Relaxed crystal structures

Ag3AsSe4 (P21), no spin, relaxed in r2SCAN+rVV10:
{"group": "P2_1", "cell": {"a": 7.445, "b": 6.55, "c": 7.889, "beta": 93.06}, "sites": [["Ag", "2a", 0.1678, 0, 0.7942], ["Ag", "2a", 0.284, 0.4079, 0.9256], ["Ag", "2a", 0.2801, 0.3361, 0.5452], ["As", "2a", 0.7951, 0.3922, 0.7216], ["Se", "2a", 0.0657, 0.5787, 0.7017], ["Se", "2a", 0.818, 0.0389, 0.7676], ["Se", "2a", 0.6227, 0.5428, 0.9329], ["Se", "2a", 0.6264, 0.4484, 0.4644]]}
